Relaxed surfaces of K2DyCPO7 (P21/m)

Miller indices refer to the conventional cell with roughly a = 5.8 Å, b = 7.1 Å, c = 10.0 Å, beta = 91.9°. A slab's termination, or an adsorbate's site, needn't be the most stable one. Unless it was free, the lattice is the bulk crystal's, which may come from another functional.

A (001) slab (4 C, 4 Dy, 8 K, 28 O and 4 P atoms), relaxed in r2SCAN:
48
Lattice="5.6307 0 0 0 7.0758 0 0 0 35.8885" pbc="T T F"
O 4.142 5.675 7.578
K 1.432 6.164 7.751
C 4.214 5.413 8.808
O 5.352 5.226 9.418
O 3.15 5.349 9.574
K 1.383 3.304 10.438
O 4.289 3.16 11.431
O 4.429 0.627 11.45
Dy 4.384 5.471 11.563
P 3.934 1.873 12.203
O 0.86 5.22 12.189
O 2.399 1.81 12.379
O 3.085 5.42 13.372
O 4.584 1.903 13.612
P 1.547 5.316 13.576
Dy 1.102 1.774 14.172
O 1.043 6.579 14.297
O 1.233 4.043 14.379
K 4.053 3.677 15.721
K 4.117 6.942 15.717
O 2.353 1.728 16.055
O 0.168 1.787 16.307
C 1.333 1.757 16.889
O 3.912 5.318 17.703
O 1.488 1.757 18.125
C 4.067 5.318 18.938
O 5.232 5.289 19.52
O 3.047 5.347 19.772
K 1.283 0.133 20.11
K 1.347 3.398 20.106
O 4.167 3.032 21.449
O 4.357 0.496 21.53
Dy 4.298 5.301 21.656
O 0.816 5.172 22.215
P 3.853 1.759 22.251
O 2.315 1.655 22.456
O 3.001 5.266 23.448
O 4.541 1.855 23.639
P 1.466 5.202 23.624
Dy 1.016 1.604 24.265
O 1.111 3.915 24.396
O 0.971 6.448 24.377
K 4.017 3.772 25.389
O 2.25 1.726 26.253
O 0.048 1.849 26.409
C 1.187 1.662 27.019
K 3.968 0.911 28.077
O 1.258 1.401 28.25

A (010) slab (4 C, 4 Dy, 8 K, 28 O and 4 P atoms), relaxed in r2SCAN with the first 20 atoms held:
48
Lattice="5.6307 0 0 0.0601 10.0025 0 0 0 29.9858" pbc="T T F"
C 1.445 1.07 13.224
O 0.269 1.628 13.224
O 2.444 1.928 13.224
Dy 1.166 3.789 13.224
O 4.591 4.215 13.224
O 2.485 5.612 13.224
P 4.037 5.665 13.224
O 1.689 9.841 13.224
O 4.53 6.382 14.494
K 1.503 7.843 14.856
K 4.188 2.159 15.13
O 1.161 3.621 15.492
O 4.002 0.162 16.762
P 1.654 4.338 16.762
O 3.206 4.39 16.762
O 1.099 5.787 16.762
Dy 4.524 6.214 16.762
O 3.247 8.075 16.762
O 5.422 8.375 16.762
C 4.246 8.932 16.762
K 2.055 6.3 7.7
O 0.731 4.252 8.624
O 3.931 7.231 9.082
O 0.458 7.291 9.499
C 4.953 7.963 9.486
O 3.046 4.364 9.603
O 1.847 2.135 9.68
P 1.68 3.612 9.683
O 4.832 9.126 9.891
Dy 4.921 5.359 10.025
K 4.303 1.489 10.984
O 0.948 4.096 11.013
K 2.32 8.273 11.179
O 4.522 6.379 11.947
O 1.169 3.624 18.039
K 3.371 1.73 18.807
O 4.743 5.907 18.972
K 1.388 8.514 19.002
Dy 0.769 4.643 19.961
O 0.859 0.877 20.094
P 4.011 6.39 20.302
O 3.844 7.868 20.306
O 2.645 5.639 20.383
C 0.738 2.039 20.5
O 5.232 2.711 20.487
O 1.76 2.772 20.904
O 4.959 5.751 21.362
K 3.636 3.703 22.286

A (011) slab (4 C, 4 Dy, 8 K, 28 O and 4 P atoms), relaxed in r2SCAN with the first 22 atoms held:
48
Lattice="5.6307 0 0 0.0601 12.2522 0 0 0 27.8924" pbc="T T F"
O 0.269 6.437 11.562
Dy 4.524 12.224 11.802
C 1.445 5.982 11.884
O 1.099 11.876 12.048
O 1.161 9.374 12.263
K 1.443 2.403 12.417
O 1.629 4.976 12.595
K 4.188 7.971 12.811
P 1.654 10.692 12.885
O 3.206 10.735 12.855
O 4.47 1.418 13.557
O 1.161 10.84 14.336
O 2.425 1.524 15.038
P 3.976 1.567 15.007
K 1.443 4.288 15.081
O 4.002 7.283 15.297
K 4.188 9.856 15.476
O 4.47 2.885 15.63
O 4.531 0.383 15.844
C 4.186 6.277 16.008
Dy 1.106 0.035 16.091
O 5.362 5.822 16.33
O 4.352 10.636 8.065
K 1.368 12.012 8.933
O 4.927 8.28 9.031
P 4.213 9.675 9.195
O 3.889 3.088 9.51
O 2.715 9.387 9.547
K 4.173 5.592 9.636
C 4.107 2.023 10.1
O 5.307 1.579 10.402
Dy 1.029 8.387 10.404
O 3.128 1.232 10.53
O 4.943 10.24 10.482
O 2.426 6.661 11.318
O 3.205 5.598 16.574
O 0.688 2.019 17.411
O 2.503 11.027 17.362
Dy 4.602 3.872 17.488
O 0.324 10.68 17.491
C 1.524 10.236 17.792
O 2.915 2.872 18.346
K 1.457 6.667 18.257
O 1.742 9.171 18.382
P 1.417 2.584 18.698
O 0.704 3.979 18.862
K 4.262 0.247 18.959
O 1.278 1.623 19.827

A (012) slab (6 C, 6 Dy, 12 K, 42 O and 6 P atoms), relaxed in r2SCAN with the first 40 atoms held:
72
Lattice="5.6307 0 0 0.0601 17.3296 0 0 0 30.1184" pbc="T T F"
O 4.47 15.652 12.178
O 1.101 11.17 12.39
O 2.384 8.34 12.464
P 1.594 12.62 12.538
O 3.146 12.651 12.495
K 1.383 1.536 12.659
O 0.209 8.167 12.709
C 4.126 3.721 12.87
C 1.385 7.845 13.164
O 5.302 3.399 13.325
K 4.127 10.03 13.375
O 2.425 16.245 13.539
P 3.976 16.275 13.496
O 4.41 0.396 13.644
O 3.126 3.226 13.571
O 1.101 13.243 13.856
O 1.569 7.134 14.17
O 4.531 15.438 14.68
K 1.383 4.649 14.86
Dy 1.106 15.192 15.028
Dy 4.404 2.152 15.09
K 4.127 12.695 15.259
O 0.979 1.905 15.438
O 3.942 10.21 15.948
O 4.41 4.101 16.262
O 2.384 14.118 16.548
O 1.101 16.948 16.474
P 1.534 1.069 16.622
O 3.086 1.099 16.579
K 1.383 7.314 16.743
O 0.209 13.945 16.793
C 4.126 9.499 16.954
C 1.385 13.623 17.248
O 5.302 9.177 17.409
K 4.127 15.808 17.459
O 2.365 4.693 17.623
P 3.916 4.724 17.58
O 4.41 6.174 17.728
O 3.126 9.004 17.655
O 1.041 1.692 17.94
O 4.141 15.529 7.572
O 4.27 10.874 8.015
K 1.493 15.95 7.965
K 1.376 12.18 8.434
C 4.251 14.733 8.533
O 5.408 14.324 8.985
O 3.216 14.29 9.215
P 4.173 10.329 9.401
O 4.928 8.977 9.672
O 2.684 10.129 9.837
O 4.887 11.289 10.431
Dy 0.97 9.596 11.006
Dy 4.51 13.68 11.043
K 4.084 6.804 11.168
O 1.043 13.418 11.347
O 3.94 4.408 11.851
O 1.57 12.936 18.268
O 4.467 3.926 18.771
K 1.427 10.54 18.95
Dy 1 3.664 19.076
Dy 4.54 7.748 19.112
O 0.624 6.055 19.687
O 2.827 7.215 20.281
O 0.583 8.367 20.447
P 1.337 7.015 20.717
O 2.294 3.053 20.903
O 0.103 3.02 21.134
C 1.26 2.611 21.585
K 4.135 5.164 21.685
O 1.241 6.47 22.104
K 4.017 1.394 22.153
O 1.37 1.815 22.547
